Relaxed structures from a DFT study of these cases:
- W on In's site with added H near the interface of amorphous HfO2 on amorphous In3GaZn2O8
- W on In's site near the interface of amorphous HfO2 on amorphous In3GaZn2O8

They can include metastable forms and reference structures, such as a clean host or a free molecule. Learned potentials proposed many of the starting structures, and made any amorphous part.

A periodic cell (Ga10Hf40In29O160WZn20, charge +3), relaxed in r2SCAN:
260
Lattice="11 0 0 0 11 0 0 0 26.6804" pbc="T T T"
O 7.914 0.967 0.002
O 4.358 5.728 0.343
In 1.739 9.244 0.276
O 5.089 0.003 0.545
Ga 0.832 4.078 0.757
O 3.484 8.248 0.758
O 10.523 5.397 0.934
In 9.631 1.821 0.959
Zn 5.091 1.88 1.068
O 0.427 7.774 1.152
Zn 6.928 7.393 1.432
O 6.991 5.293 1.452
O 7.438 9.631 1.494
O 8.874 7.336 1.625
In 9.64 9.386 1.814
O 0.59 2.603 1.928
O 0.729 10.185 1.946
In 1.888 0.931 1.996
O 1.946 5.027 2.018
In 4.879 9.489 1.974
In 3.671 6.492 2.122
Zn 7.232 0.408 2.237
In 8.886 5.249 2.323
O 3.576 2.144 2.382
Ga 0.744 6.443 2.424
O 9.25 0.395 2.505
Zn 5.928 4.106 2.49
O 6.381 2.244 2.568
O 9.127 3.182 2.753
O 5.405 7.592 2.786
O 3.164 10.403 2.975
Zn 3.016 3.765 3.249
O 2.136 7.288 3.355
O 4.582 4.999 3.511
O 5.835 10.675 3.564
O 10.534 5.867 3.688
In 1.599 9.218 3.74
Zn 4.335 0.891 3.76
In 10.983 3.387 3.932
O 10.316 9.068 3.934
Zn 7.772 2.363 3.955
O 0.711 1.261 4.247
O 7.913 5.612 4.225
In 10 0.102 4.534
In 5.811 6.562 4.643
In 9.283 7.353 4.667
O 1.88 3.759 4.822
O 8.069 0.656 4.979
O 7.327 8.047 4.974
In 6.692 9.918 5.322
O 3.596 1.365 5.436
O 9.808 3.634 5.62
O 7.088 3.043 5.674
Ga 8.106 4.608 5.803
O 3.914 6.873 5.77
O 1.914 9.179 5.823
In 1.629 1.372 6.144
In 2.673 5.208 6.074
O 6.324 5.433 6.315
O 4.807 9.665 6.427
O 10.793 0.07 6.566
O 9.936 7.952 6.579
Ga 3.419 8.419 6.598
Ga 4.316 0.41 6.828
Zn 5.499 3.535 6.778
In 7.693 1.403 6.97
Zn 0.358 9.203 6.958
O 7.557 10.321 7.205
O 1.009 5.519 7.258
O 5.621 1.545 7.41
O 3.807 4.138 7.423
O 8.808 5.294 7.432
In 10.592 3.983 7.606
O 2.789 0.364 7.841
O 0.921 2.321 7.909
Ga 9.185 7.009 7.905
O 9.157 2.332 8.071
Zn 6.449 6.035 8.076
O 2.898 8.068 8.429
In 10.47 0.666 8.559
Zn 1.482 6.606 8.726
O 6.366 4.118 8.811
O 7.612 7.51 8.824
O 0.597 9.698 8.975
In 7.095 9.641 9.061
Zn 2.178 2.037 9.348
O 10.518 7.019 9.254
Zn 5.482 1.329 9.405
In 4.311 4.43 9.443
In 2.808 9.975 9.428
O 5.207 6.428 9.629
O 5.166 10.36 9.625
O 7.351 1.266 9.658
In 8.079 3.406 9.676
O 10.071 4.293 9.772
O 9.052 10.052 9.787
O 4.046 2.441 9.887
Ga 10.395 8.785 10.047
O 2.587 5.609 10.098
O 10.498 1.164 10.547
O 2.36 0.523 10.692
In 3.639 7.29 10.72
Ga 9.865 5.924 10.791
In 6.764 6.915 10.935
O 1.644 2.963 11.134
In 8.548 0.721 11.238
O 8.077 5.422 11.239
O 1.386 7.684 11.272
O 6.782 8.969 11.299
O 9.607 7.79 11.425
O 3.592 9.184 11.372
Ga 5.213 10.097 11.6
O 8.506 2.807 11.708
In 10.623 3.026 11.652
Zn 0.911 0.453 11.928
In 3.59 1.931 11.937
In 2.014 4.789 12.02
O 4.005 4.08 12.052
O 5.444 0.884 12.232
O 10.866 5.193 12.186
O 5.116 6.759 12.434
O 0.157 9.724 12.513
In 8.507 8.855 12.776
Zn 8.054 4.258 12.936
W 1.016 8.211 12.957
O 8.064 10.834 13.022
O 10.719 1.45 13.156
Ga 4.95 5.076 13.226
O 2.534 0.931 13.489
O 2.032 6.376 13.471
O 5.195 9.813 13.609
O 6.371 4.107 13.772
O 1.189 3.725 13.881
O 10.696 7.434 13.913
O 7.573 7.545 13.983
Zn 5.69 7.942 13.999
O 2.311 8.705 14.174
Hf 6.265 0.454 14.28
Zn 3.367 10.376 14.341
O 9.275 4.47 14.391
Hf 0.103 5.378 14.397
Zn 9.678 0.627 14.687
Hf 1.101 1.872 14.744
O 4.267 5.28 14.951
O 5.106 1.935 15.088
Hf 3.004 6.864 15.317
O 7.97 0.381 15.438
O 0.391 10.833 15.365
Zn 8.286 6.755 15.577
O 10.379 2.339 15.716
O 4.723 7.952 15.664
Hf 5.77 3.9 15.786
O 1.536 5.587 15.949
O 5.653 10.718 16.111
O 2.392 2.314 16.232
O 10.018 5.963 16.168
O 2.961 10.652 16.246
O 6.91 5.466 16.343
O 7.433 2.799 16.351
Hf 9.216 3.839 16.434
Hf 1.177 9.764 16.849
Hf 4.211 1.177 16.859
O 2.141 7.861 16.932
O 7.572 7.971 17.024
Hf 5.716 8.929 17.186
O 4.567 3.414 17.313
Hf 7.759 0.956 17.368
O 10.644 8.29 17.437
O 0.06 4.112 17.597
Hf 0.552 6.408 17.625
O 9.461 10.734 17.715
Hf 1.963 3.36 17.888
O 8.611 4.72 18.174
O 5.874 1.294 18.279
O 9.158 2.137 18.285
Hf 7.052 6.037 18.333
O 5.234 7.417 18.434
Hf 8.941 8.853 18.407
O 4.44 9.94 18.526
O 7.149 10.073 18.484
O 1.222 10.719 18.571
O 3.292 1.903 18.681
O 2.133 5.204 18.72
O 0.83 2.197 19.144
Hf 10.411 0.629 19.317
O 5.947 4.807 19.282
Hf 5.178 3.017 19.441
Hf 10.022 3.74 19.456
O 10.666 5.942 19.493
O 8.277 7.217 19.505
Hf 3.705 8.23 19.593
O 1.583 7.807 19.755
O 9.972 9.515 20.044
Hf 5.876 10.786 20.045
Hf 2.444 0.75 20.161
O 6.78 2.398 20.472
Hf 1.528 5.834 20.642
O 4.468 1.075 20.743
O 9.752 2.025 20.748
O 8.642 4.566 20.702
O 3.658 6.555 20.69
O 2.699 9.81 20.839
O 5.057 9.082 20.955
O 0.571 0.252 21.062
O 0.428 4.065 21.06
O 4.3 3.714 21.163
Hf 9.282 6.388 21.161
Hf 0.691 9.12 21.229
O 7.319 10.66 21.365
O 2.258 1.998 21.765
O 0.111 7.037 21.858
Hf 7.483 3.453 21.96
Hf 0.262 2.212 22.135
O 8.016 7.645 22.102
Hf 4.412 5.507 22.272
O 6.43 5.192 22.402
O 2.25 5.654 22.54
Hf 4.135 2.182 22.685
Hf 3.876 9.183 22.695
Hf 8.201 9.555 22.684
O 10.213 9.418 22.826
O 1.95 8.589 22.867
O 8.902 5.417 23.083
O 4.189 0.081 23.16
O 6.191 2.363 23.248
O 8.899 2.645 23.282
O 4.793 7.399 23.3
O 4.026 4.064 23.65
O 0.581 0.706 23.754
Hf 7.285 6.593 23.817
Hf 1.356 6.867 23.847
O 0.437 3.292 23.855
O 7.289 8.656 24.289
O 8.613 10.944 24.279
O 3.213 1.869 24.604
Hf 9.712 4.239 24.57
Hf 7.514 1.725 24.7
Hf 10.506 10.261 24.72
O 6.136 0.201 24.945
O 10.946 5.92 24.937
O 3.75 9.224 24.898
O 5.769 5.807 25.003
O 2.812 6.309 25.069
Hf 4.133 0.154 25.305
Hf 1.169 1.908 25.295
O 0.585 8.51 25.269
O 8.045 3.517 25.516
O 8.426 6.248 25.514
Hf 3.858 4.301 25.621
Hf 4.498 7.378 25.609
Hf 7.285 9.893 26.095
O 10.854 0.565 26.242
O 10.594 3.128 26.22
O 9.294 9.153 26.243
O 5.317 3.133 26.336
O 2.172 3.514 26.315
Zn 6.757 4.698 26.318
Hf 10.05 7.125 26.373
O 2.392 0.31 26.542
O 6.045 8.291 26.583

A periodic cell (Ga10Hf40In29O160WZn20, net moment 1 μB), relaxed in r2SCAN:
260
Lattice="11 0 0 0 11 0 0 0 26.6804" pbc="T T T"
O 4.343 5.722 0.313
In 1.741 9.246 0.291
O 5.089 10.982 0.508
O 3.497 8.242 0.72
Ga 0.815 4.077 0.752
O 10.481 5.37 0.878
In 9.612 1.816 0.963
Zn 5.082 1.859 1.082
O 0.45 7.728 1.111
O 6.983 5.283 1.429
Zn 6.915 7.386 1.426
O 8.867 7.333 1.55
O 7.426 9.646 1.475
In 9.628 9.373 1.82
O 0.556 2.597 1.894
O 0.712 10.162 1.923
O 1.934 5.024 2.003
In 4.858 9.491 1.978
In 1.839 0.93 2.069
In 3.676 6.474 2.11
In 8.879 5.257 2.317
Zn 7.239 0.366 2.357
O 3.555 2.138 2.381
Ga 0.757 6.448 2.434
O 9.245 0.384 2.498
O 6.387 2.221 2.55
Zn 5.952 4.091 2.513
O 9.108 3.183 2.733
O 5.402 7.586 2.756
O 3.139 10.389 2.965
Zn 3.015 3.76 3.292
O 2.151 7.308 3.326
O 4.582 4.992 3.485
O 5.8 10.65 3.575
O 10.526 5.858 3.665
Zn 4.312 0.883 3.774
In 1.583 9.218 3.797
In 10.952 3.389 3.95
O 10.301 9.039 3.91
Zn 7.774 2.383 3.966
O 0.695 1.258 4.222
O 7.89 5.602 4.211
In 9.984 0.074 4.559
In 5.788 6.564 4.659
In 9.274 7.342 4.713
O 1.849 3.771 4.836
O 7.308 8.051 4.94
O 8.039 0.649 4.968
O 3.548 1.358 5.427
In 6.662 9.905 5.366
O 9.769 3.646 5.64
O 7.052 3.055 5.658
Ga 8.076 4.628 5.824
O 3.896 6.859 5.77
O 1.905 9.132 5.873
In 2.618 5.215 6.136
In 1.578 1.418 6.164
O 6.319 5.446 6.337
O 4.774 9.668 6.446
O 10.78 0.076 6.568
O 9.94 7.983 6.591
Ga 3.423 8.392 6.642
Ga 4.254 0.41 6.834
Zn 5.474 3.546 6.776
In 7.636 1.417 6.965
Zn 0.361 9.215 7.024
O 7.496 10.341 7.246
O 0.97 5.538 7.334
O 5.565 1.542 7.415
O 3.78 4.12 7.433
O 8.801 5.354 7.441
In 10.536 3.992 7.648
O 2.72 0.403 7.84
O 0.855 2.334 7.946
Ga 9.196 7.077 7.951
O 9.079 2.322 8.108
Zn 6.539 6.008 8.124
O 2.943 8.063 8.495
In 10.373 0.627 8.571
O 6.37 4.04 8.747
Zn 1.445 6.629 8.82
O 7.605 7.56 8.804
O 0.553 9.68 9.017
In 6.992 9.675 9.107
O 10.495 7.05 9.33
Zn 5.392 1.312 9.397
Zn 2.131 2.068 9.37
In 4.364 4.436 9.433
In 2.699 10.007 9.433
O 7.25 1.198 9.727
O 5.369 6.366 9.718
O 4.91 10.382 9.652
In 8.017 3.345 9.755
O 10.039 4.255 9.805
O 9.018 10.062 9.758
O 4 2.467 9.916
O 2.684 5.629 10.083
Ga 10.345 8.823 10.233
O 10.433 1.167 10.557
In 3.795 7.35 10.584
O 2.323 0.539 10.752
Ga 9.796 5.895 10.789
In 6.975 7.051 11.028
O 1.355 7.579 11.133
O 1.622 3.003 11.165
O 8.006 5.278 11.203
O 6.575 9.077 11.175
In 8.488 0.604 11.266
O 9.17 7.686 11.343
In 10.599 3.012 11.634
O 3.397 9.104 11.566
Ga 5.063 10.106 11.619
O 8.489 2.706 11.785
Zn 0.796 0.356 11.869
In 3.56 1.967 11.958
In 2.028 4.859 11.963
O 3.995 4.092 12.123
O 10.965 9.572 12.093
O 10.867 5.236 12.179
O 5.404 0.886 12.271
O 5.242 6.802 12.467
W 1.323 8.241 12.792
Zn 8.052 4.228 12.928
In 9.063 8.825 13.102
O 8.08 10.707 13.068
O 10.778 1.427 13.167
Ga 4.971 5.137 13.222
O 2.208 6.462 13.399
O 2.581 1 13.564
O 5.174 9.831 13.645
O 6.382 4.143 13.799
O 10.822 7.592 13.776
O 1.183 3.835 13.92
O 7.689 7.631 14.018
Zn 5.81 8.005 13.957
Hf 6.309 0.425 14.237
Hf 0.102 5.53 14.338
O 2.356 8.727 14.339
Zn 3.367 10.406 14.336
O 9.288 4.553 14.379
Zn 9.731 0.647 14.706
Hf 1.134 1.976 14.696
O 4.295 5.313 14.974
O 5.179 1.946 15.108
Hf 3.097 6.948 15.328
O 8.012 0.443 15.436
O 0.431 10.834 15.364
Zn 8.279 6.737 15.578
O 10.39 2.35 15.7
O 4.851 7.963 15.668
Hf 5.787 3.925 15.775
O 1.532 5.756 15.881
O 5.735 10.739 16.132
O 2.418 2.333 16.229
O 10.046 6.02 16.151
O 3.035 10.682 16.271
O 7.477 2.858 16.371
Hf 9.275 3.878 16.389
O 6.904 5.503 16.362
Hf 4.273 1.198 16.843
Hf 1.273 9.776 16.809
O 7.625 7.986 17.039
O 2.302 7.882 17.071
Hf 5.776 8.947 17.183
Hf 7.786 0.99 17.35
O 4.574 3.437 17.322
O 10.72 8.319 17.418
O 0.124 4.137 17.558
Hf 0.615 6.444 17.614
O 9.48 10.752 17.7
Hf 2.023 3.361 17.886
O 8.663 4.744 18.141
O 5.91 1.313 18.281
O 9.204 2.148 18.28
Hf 7.09 6.051 18.334
O 5.284 7.43 18.44
Hf 8.995 8.869 18.38
O 4.481 9.948 18.523
O 7.196 10.087 18.499
O 1.253 10.732 18.541
O 3.331 1.9 18.678
O 2.174 5.223 18.702
O 0.868 2.21 19.128
Hf 10.447 0.641 19.289
O 5.981 4.821 19.279
Hf 5.212 3.029 19.437
Hf 10.062 3.751 19.42
O 10.697 5.94 19.475
O 8.33 7.235 19.497
Hf 3.697 8.227 19.523
O 1.575 7.804 19.752
O 9.999 9.536 20.027
Hf 5.895 10.774 20.032
Hf 2.475 0.751 20.145
O 6.814 2.433 20.473
Hf 1.547 5.837 20.627
O 4.5 1.081 20.735
O 9.792 2.031 20.729
O 8.664 4.564 20.657
O 3.67 6.577 20.667
O 2.719 9.805 20.801
O 5.071 9.077 20.925
O 0.603 0.254 21.042
O 0.453 4.072 21.043
O 4.297 3.724 21.137
Hf 9.309 6.377 21.144
Hf 0.709 9.127 21.215
O 7.325 10.661 21.371
O 2.28 2.001 21.748
O 0.125 7.033 21.85
Hf 7.524 3.48 21.963
Hf 0.284 2.213 22.129
O 8.047 7.631 22.088
Hf 4.419 5.517 22.251
O 6.434 5.198 22.376
O 2.266 5.665 22.52
Hf 4.155 2.187 22.672
Hf 3.901 9.178 22.662
Hf 8.224 9.545 22.667
O 1.973 8.594 22.841
O 10.239 9.413 22.804
O 8.893 5.372 23.04
O 4.183 0.082 23.133
O 6.207 2.372 23.218
O 8.931 2.63 23.263
O 4.818 7.393 23.269
O 4.04 4.071 23.627
O 0.59 0.71 23.739
O 0.454 3.298 23.836
Hf 7.288 6.589 23.803
Hf 1.363 6.879 23.834
O 8.632 10.937 24.235
O 7.298 8.656 24.256
O 3.228 1.881 24.585
Hf 9.722 4.237 24.567
Hf 7.534 1.709 24.669
Hf 10.516 10.255 24.714
O 6.141 0.199 24.908
O 10.952 5.921 24.9
O 3.783 9.217 24.86
O 5.777 5.799 24.986
O 2.822 6.31 25.032
O 0.601 8.511 25.247
Hf 4.132 0.15 25.289
Hf 1.171 1.895 25.299
O 8.021 3.524 25.46
O 8.446 6.233 25.457
Hf 3.849 4.29 25.603
Hf 4.507 7.376 25.601
Hf 7.284 9.903 26.088
O 10.852 0.552 26.223
O 10.578 3.102 26.184
O 9.292 9.15 26.208
O 5.291 3.118 26.331
O 2.148 3.53 26.285
Zn 6.734 4.667 26.314
Hf 10.05 7.122 26.358
O 2.389 0.309 26.503
O 6.073 8.27 26.539
O 7.936 0.965 26.615

A periodic cell (Ga10Hf40In29O160WZn20, charge -2, net moment 1 μB), relaxed in r2SCAN:
260
Lattice="11 0 0 0 11 0 0 0 26.6804" pbc="T T T"
O 4.348 5.732 0.302
In 1.753 9.258 0.284
O 5.086 -0.001 0.505
Ga 0.814 4.093 0.748
O 3.512 8.254 0.714
O 10.475 5.379 0.861
In 9.61 1.833 0.966
Zn 5.099 1.876 1.093
O 0.474 7.726 1.095
O 6.992 5.298 1.426
Zn 6.926 7.402 1.417
O 8.878 7.354 1.53
O 7.425 9.667 1.464
In 9.633 9.393 1.826
O 0.559 2.61 1.879
O 0.721 10.173 1.905
O 1.946 5.038 1.993
In 4.874 9.511 1.986
In 1.839 0.948 2.095
In 3.701 6.485 2.113
In 8.893 5.283 2.319
Zn 7.253 0.374 2.385
O 3.568 2.152 2.382
Ga 0.782 6.468 2.434
O 9.251 0.403 2.509
O 6.407 2.237 2.558
Zn 5.989 4.112 2.551
O 9.119 3.205 2.73
O 5.424 7.603 2.75
O 3.155 10.405 2.962
Zn 3.04 3.774 3.297
O 2.176 7.327 3.321
O 4.6 5.014 3.496
O 5.823 10.662 3.588
O 10.544 5.883 3.656
Zn 4.332 0.893 3.785
In 1.593 9.236 3.798
O 10.318 9.063 3.903
Zn 7.808 2.392 3.981
In 10.971 3.417 3.952
O 0.732 1.279 4.206
O 7.905 5.636 4.201
In 10.013 0.099 4.585
In 5.823 6.609 4.68
In 9.309 7.371 4.739
O 1.871 3.799 4.834
O 7.344 8.101 4.927
O 8.067 0.678 5.008
O 3.601 1.4 5.436
In 6.705 9.948 5.404
O 9.806 3.695 5.643
O 7.112 3.09 5.661
Ga 8.118 4.677 5.827
O 3.927 6.913 5.762
O 1.934 9.171 5.861
In 2.65 5.26 6.123
In 1.623 1.474 6.157
O 6.377 5.507 6.359
O 4.805 9.725 6.438
O 10.816 0.16 6.583
O 10.005 8.058 6.586
Ga 3.457 8.453 6.631
Zn 5.529 3.58 6.704
Ga 4.297 0.465 6.872
In 7.669 1.458 7.034
Zn 0.41 9.302 7.035
O 3.838 4.116 7.34
O 0.991 5.627 7.289
O 7.507 10.383 7.299
O 5.601 1.601 7.442
O 8.879 5.452 7.396
In 10.575 4.065 7.661
O 2.73 0.429 7.813
O 0.91 2.419 7.923
Ga 9.286 7.157 7.963
O 9.153 2.363 8.113
Zn 6.679 6.046 8.173
O 2.986 8.142 8.472
In 10.456 0.705 8.619
O 6.497 4.058 8.686
Zn 1.497 6.702 8.787
O 7.7 7.621 8.78
O 0.547 9.741 8.997
In 7.005 9.651 9.146
In 4.5 4.451 9.325
Zn 2.16 2.173 9.36
O 10.562 7.135 9.381
In 2.706 10.07 9.447
Zn 5.442 1.397 9.467
O 4.942 10.49 9.611
O 7.304 1.338 9.78
In 8.115 3.395 9.792
O 10.063 4.363 9.78
O 2.831 5.601 9.82
O 5.51 6.348 9.784
O 9.008 10.125 9.82
O 4.019 2.55 9.925
Ga 10.316 8.878 10.266
In 3.892 7.379 10.505
O 10.484 1.226 10.612
O 2.289 0.641 10.695
Ga 9.793 5.947 10.822
O 1.587 3.111 11.121
O 6.372 8.976 11.083
O 8.015 5.286 11.225
O 1.667 7.245 11.191
In 8.555 0.68 11.322
In 6.993 7.05 11.315
O 9.183 7.734 11.434
O 3.388 9.156 11.447
Ga 5.017 10.175 11.597
In 2.004 5.05 11.702
O 8.581 2.778 11.837
O 0.325 9.415 11.849
Zn 0.847 0.317 11.927
In 10.67 3.005 11.882
In 3.406 2.051 11.986
O 3.848 4.128 12.179
O 10.865 5.252 12.192
O 5.171 0.948 12.279
O 5.053 6.791 12.483
W 1.376 8.11 12.797
O 7.567 10.809 12.831
Zn 7.995 4.249 12.954
O 10.619 1.186 13.228
Ga 4.873 5.122 13.248
In 9.001 8.816 13.355
O 2.378 0.914 13.506
O 2.178 6.281 13.524
O 5.074 9.834 13.64
O 7.496 7.341 13.749
O 6.3 4.104 13.777
O 10.945 7.512 13.802
O 0.919 3.62 13.874
Zn 5.692 8.016 13.945
Hf 6.224 0.449 14.161
Hf 0.156 5.438 14.343
O 2.46 8.598 14.32
Zn 3.256 10.387 14.291
O 9.226 4.592 14.394
Zn 9.67 10.941 14.568
Hf 0.899 1.793 14.797
O 4.301 5.273 15.036
O 5.074 1.959 15.125
O 7.987 0.503 15.329
Zn 8.214 6.663 15.425
Hf 3.079 6.864 15.371
O 0.443 10.771 15.482
O 4.835 7.92 15.696
O 10.28 2.326 15.811
Hf 5.734 3.884 15.773
O 1.558 5.583 15.946
O 10.048 6.021 16.131
O 2.331 2.247 16.208
O 5.753 10.752 16.155
O 6.911 5.46 16.336
O 3.042 10.606 16.274
O 7.418 2.849 16.4
Hf 9.21 3.877 16.373
Hf 4.231 1.16 16.834
Hf 1.298 9.699 16.884
O 7.618 7.969 16.959
O 2.259 7.797 17.079
Hf 5.767 8.945 17.157
Hf 7.768 0.953 17.251
O 4.486 3.435 17.321
O 10.718 8.286 17.446
O 0.073 4.127 17.586
Hf 0.562 6.375 17.592
O 9.463 10.728 17.667
Hf 1.993 3.34 17.832
O 8.645 4.734 18.153
O 5.885 1.306 18.274
O 9.132 2.102 18.334
Hf 7.075 6.041 18.289
Hf 8.975 8.847 18.342
O 5.296 7.436 18.453
O 4.463 9.941 18.528
O 7.181 10.06 18.486
O 1.244 10.686 18.591
O 3.291 1.888 18.672
O 2.145 5.18 18.722
O 0.828 2.182 19.102
O 5.966 4.798 19.225
Hf 10.401 0.627 19.281
Hf 5.176 3.019 19.412
Hf 10.028 3.717 19.412
O 10.685 5.944 19.484
O 8.31 7.223 19.465
Hf 3.726 8.226 19.552
O 1.6 7.808 19.792
O 9.973 9.519 20.015
Hf 5.895 10.799 20
Hf 2.446 0.748 20.144
O 6.776 2.424 20.474
Hf 1.539 5.825 20.611
O 4.478 1.081 20.726
O 9.764 2.014 20.747
O 8.652 4.56 20.664
O 3.685 6.55 20.657
O 2.719 9.817 20.826
O 5.073 9.087 20.935
O 0.576 0.253 21.046
O 0.43 4.057 21.039
O 4.296 3.726 21.135
Hf 9.3 6.379 21.121
Hf 0.701 9.128 21.203
O 7.316 10.672 21.354
O 2.264 2.005 21.746
Hf 7.503 3.47 21.945
O 0.11 7.033 21.853
Hf 0.266 2.215 22.123
O 8.037 7.64 22.065
Hf 4.416 5.522 22.252
O 6.433 5.202 22.366
O 2.26 5.664 22.51
Hf 8.222 9.554 22.643
Hf 4.143 2.192 22.659
Hf 3.892 9.197 22.664
O 1.965 8.6 22.844
O 10.234 9.417 22.799
O 8.898 5.395 23.037
O 4.179 0.097 23.135
O 6.194 2.376 23.22
O 8.918 2.641 23.259
O 4.806 7.404 23.263
O 4.034 4.075 23.623
O 0.589 0.714 23.738
O 0.442 3.303 23.831
Hf 7.294 6.6 23.792
Hf 1.357 6.881 23.818
O 7.301 8.668 24.237
O 8.629 10.948 24.218
O 3.223 1.895 24.58
Hf 9.716 4.25 24.56
Hf 7.531 1.721 24.664
Hf 10.51 10.261 24.707
O 6.141 0.207 24.902
O 10.955 5.926 24.896
O 3.783 9.233 24.86
O 5.78 5.809 24.973
O 2.823 6.32 25.019
O 0.596 8.518 25.24
Hf 4.13 0.169 25.29
Hf 1.163 1.901 25.299
O 8.449 6.253 25.447
O 8.012 3.542 25.451
Hf 3.847 4.296 25.597
Hf 4.508 7.386 25.594
Hf 7.288 9.916 26.078
O 10.841 0.561 26.213
O 10.571 3.111 26.175
O 9.29 9.163 26.196
O 5.289 3.123 26.322
O 2.141 3.548 26.272
Zn 6.726 4.679 26.316
Hf 10.058 7.137 26.352
O 2.383 0.322 26.486
O 6.087 8.275 26.518
O 7.941 0.979 26.6
